Relaxed structures: Pm-3m CsAu(110) on R-3c Ba3W2O9(01-12)

3 cells of CsAu(110) on 1 of Ba3W2O9(01-12), with [1-11] along [01-1-1]; the film is strained by +2.0% and −2.1% in the plane and +0.1% along its normal. The learned potential PET-MAD placed the film on the substrate, for up to three pairs of terminations. DFT then relaxed up to 6 Å on each side of the interface, with the rest of the substrate held and the rest of the film rigid, and the same atoms of each slab alone.

The interface (24 Au, 24 Ba, 24 Cs, 72 O and 16 W atoms), relaxed in r2SCAN+rVV10:
160
Lattice="7.4355 0 0 0 10.1004 0 0 0 60.48" pbc="T T F"
O 0.381 1.061 7.79
O 4.097 3.995 7.787
O 5.286 6.638 8.594
O 1.572 8.513 8.593
Ba 5.264 1.65 8.786
Ba 1.543 3.405 8.784
W 0.996 0.012 9.119
W 4.714 5.038 9.12
O 2.638 0.845 9.381
O 6.358 4.207 9.38
O 2.86 5.703 9.576
O 6.577 9.451 9.574
Ba 0.081 6.855 10.349
Ba 3.799 8.298 10.348
O 0.157 1.526 10.444
O 3.875 3.525 10.441
O 4.876 5.76 11.12
O 1.159 9.39 11.12
O 5.101 0.82 11.294
O 1.382 4.233 11.292
W 6.721 0.026 11.549
W 3.002 5.028 11.548
O 2.516 6.691 12.105
O 6.231 8.463 12.102
Ba 2.436 1.629 12.152
Ba 6.155 3.424 12.153
O 7.344 0.786 13.063
O 3.624 4.264 13.063
O 7.287 5.863 13.202
O 3.57 9.287 13.202
O 4.693 1.64 14.091
O 0.975 3.41 14.091
Ba 4.75 6.717 14.051
Ba 1.032 8.433 14.051
W 4.206 0 14.694
W 0.488 5.05 14.694
O 2.079 5.877 14.965
O 5.797 9.274 14.965
O 2.296 0.737 15.05
O 6.014 4.313 15.05
Ba 7.015 1.716 15.842
Ba 3.297 3.334 15.842
O 7.015 6.524 15.842
O 3.297 8.627 15.842
O 4.298 0.737 16.634
O 0.58 4.313 16.634
O 4.515 5.877 16.72
O 0.797 9.274 16.72
W 2.388 0 16.991
W 6.106 5.05 16.991
O 1.901 1.64 17.594
O 5.619 3.41 17.594
Ba 1.844 6.717 17.634
Ba 5.562 8.433 17.634
O 6.742 5.863 18.482
O 3.025 9.287 18.482
O 6.712 0.813 18.629
O 2.994 4.237 18.629
Ba 4.175 1.667 19.478
Ba 0.457 3.383 19.478
O 4.117 6.69 19.518
O 0.4 8.461 19.518
W 7.348 0 20.12
W 3.63 5.05 20.12
O 1.504 0.827 20.391
O 5.222 4.223 20.391
O 1.721 5.787 20.477
O 5.439 9.364 20.477
O 6.439 1.474 21.269
O 2.722 3.576 21.269
Ba 6.439 6.766 21.269
Ba 2.722 8.384 21.269
O 3.94 0.827 22.147
O 0.222 4.223 22.147
O 3.723 5.787 22.061
O 0.005 9.364 22.061
W 5.531 0 22.418
W 1.813 5.05 22.418
O 1.326 6.69 23.02
O 5.044 8.461 23.02
Ba 1.269 1.667 23.061
Ba 4.986 3.383 23.061
O 6.167 0.812 23.905
O 2.445 4.232 23.907
O 6.101 5.824 24.022
O 2.407 9.328 24.083
Ba 3.602 6.749 24.919
O 3.54 1.669 24.97
O 7.182 3.429 25.034
Ba 7.297 8.52 24.956
W 3.057 0.025 25.573
W 6.744 5.123 25.554
O 0.947 5.868 25.784
O 4.646 9.304 25.826
O 1.15 0.789 25.958
O 4.82 4.377 26.026
Ba 2.204 3.334 26.632
O 5.902 6.625 26.597
O 2.122 8.67 26.711
Ba 5.905 1.865 26.83
O 3.186 0.755 27.507
O 6.844 4.44 27.525
O 3.405 6.025 27.658
O 7.063 9.398 27.716
W 1.274 0.086 27.929
W 4.998 5.143 27.949
Ba 0.804 6.715 28.35
O 0.813 1.719 28.485
Ba 4.468 8.567 28.482
O 4.398 3.637 28.685
O 5.669 6.215 29.244
O 1.879 9.251 29.347
Cs 2.619 1.979 30.998
Au 1.616 5.394 31.393
Au 6.093 1.396 31.457
Au 4.539 8.971 31.731
Cs 5.343 5.036 31.794
Cs 0.649 8.722 31.947
Cs 0.347 3.55 34.507
Au 1.924 0.4 34.621
Au 3.912 3.444 34.589
Cs 2.997 6.967 34.597
Cs 5.497 0.261 34.721
Au 6.678 6.93 34.673
Cs 2.94 1.927 37.596
Au 6.658 1.927 37.596
Au 1.701 5.294 37.596
Cs 5.419 5.294 37.596
Cs 0.462 8.661 37.596
Au 4.18 8.661 37.596
Au 1.701 0.244 40.577
Cs 5.419 0.244 40.577
Cs 0.462 3.611 40.577
Au 4.18 3.611 40.577
Cs 2.94 6.978 40.577
Au 6.658 6.978 40.577
Cs 2.94 1.927 43.557
Au 6.658 1.927 43.557
Au 1.701 5.294 43.557
Cs 5.419 5.294 43.557
Cs 0.462 8.661 43.557
Au 4.18 8.661 43.557
Au 1.701 0.244 46.537
Cs 5.419 0.244 46.537
Cs 0.462 3.611 46.537
Au 4.18 3.611 46.537
Cs 2.94 6.978 46.537
Au 6.658 6.978 46.537
Cs 2.943 1.926 49.468
Au 6.655 1.926 49.55
Au 1.698 5.293 49.55
Cs 5.422 5.292 49.468
Cs 0.465 8.659 49.468
Au 4.176 8.659 49.55
Au 1.702 0.242 52.354
Au 4.18 3.609 52.354
Au 6.659 6.976 52.354
Cs 5.422 0.239 52.515
Cs 0.465 3.606 52.515
Cs 2.943 6.973 52.515

The strained slab of Pm-3m CsAu(110) alone (24 Au and 24 Cs atoms), relaxed in r2SCAN+rVV10:
48
Lattice="7.4355 0 0 0 10.1004 0 0 0 34.56" pbc="T T F"
Cs 2.93 2.034 6.832
Cs 5.409 5.401 6.832
Cs 0.452 8.768 6.832
Au 6.645 2.036 6.989
Au 1.688 5.403 6.989
Au 4.166 8.77 6.989
Au 1.687 0.353 9.799
Au 4.165 3.72 9.799
Au 6.644 7.086 9.799
Cs 5.409 0.352 9.875
Cs 0.452 3.719 9.875
Cs 2.93 7.086 9.875
Cs 2.93 2.037 12.81
Au 6.647 2.037 12.81
Au 1.69 5.404 12.81
Cs 5.408 5.404 12.81
Cs 0.451 8.771 12.81
Au 4.169 8.771 12.81
Au 1.69 0.354 15.79
Cs 5.408 0.354 15.79
Cs 0.451 3.721 15.79
Au 4.169 3.721 15.79
Cs 2.93 7.088 15.79
Au 6.647 7.088 15.79
Cs 2.93 2.037 18.77
Au 6.647 2.037 18.77
Au 1.69 5.404 18.77
Cs 5.408 5.404 18.77
Cs 0.451 8.771 18.77
Au 4.169 8.771 18.77
Au 1.69 0.354 21.75
Cs 5.408 0.354 21.75
Cs 0.451 3.721 21.75
Au 4.169 3.721 21.75
Cs 2.93 7.088 21.75
Au 6.647 7.088 21.75
Cs 2.932 2.035 24.681
Cs 5.411 5.402 24.681
Cs 0.454 8.769 24.681
Au 6.644 2.036 24.763
Au 1.687 5.402 24.763
Au 4.165 8.769 24.763
Au 1.691 0.352 27.567
Au 4.169 3.719 27.567
Au 6.648 7.085 27.567
Cs 5.411 0.349 27.728
Cs 0.454 3.716 27.728
Cs 2.932 7.083 27.728
